Relaxed crystal structures

MgHg2Te2S (Cmc21), relaxed in r2SCAN+rVV10:
{"group": "Cmc2_1", "cell": {"a": 13.273, "b": 7.604, "c": 7.243}, "sites": [["Mg", "4a", 0, 0.1308, 0], ["Hg", "8b", 0.159, 0.3168, 0.4489], ["Te", "8b", 0.1564, 0.3269, 0.8402], ["S", "4a", 0, 0.1483, 0.3359]]}

CaHg2Se2S (Cmc21), relaxed in r2SCAN+rVV10:
{"group": "Cmc2_1", "cell": {"a": 12.991, "b": 7.637, "c": 7.159}, "sites": [["Ca", "4a", 0, 0.1687, 0], ["Hg", "8b", 0.1675, 0.3212, 0.4702], ["Se", "8b", 0.1703, 0.3499, 0.8432], ["S", "4a", 0, 0.1657, 0.3768]]}

CaCd3Se4 (P-43m), relaxed in r2SCAN+rVV10:
{"group": "P-43m", "cell": {"a": 6.21}, "sites": [["Ca", "1a", 0, 0, 0], ["Cd", "3c", 0, 0.5, 0.5], ["Se", "4e", 0.2597, 0.2597, 0.2597]]}
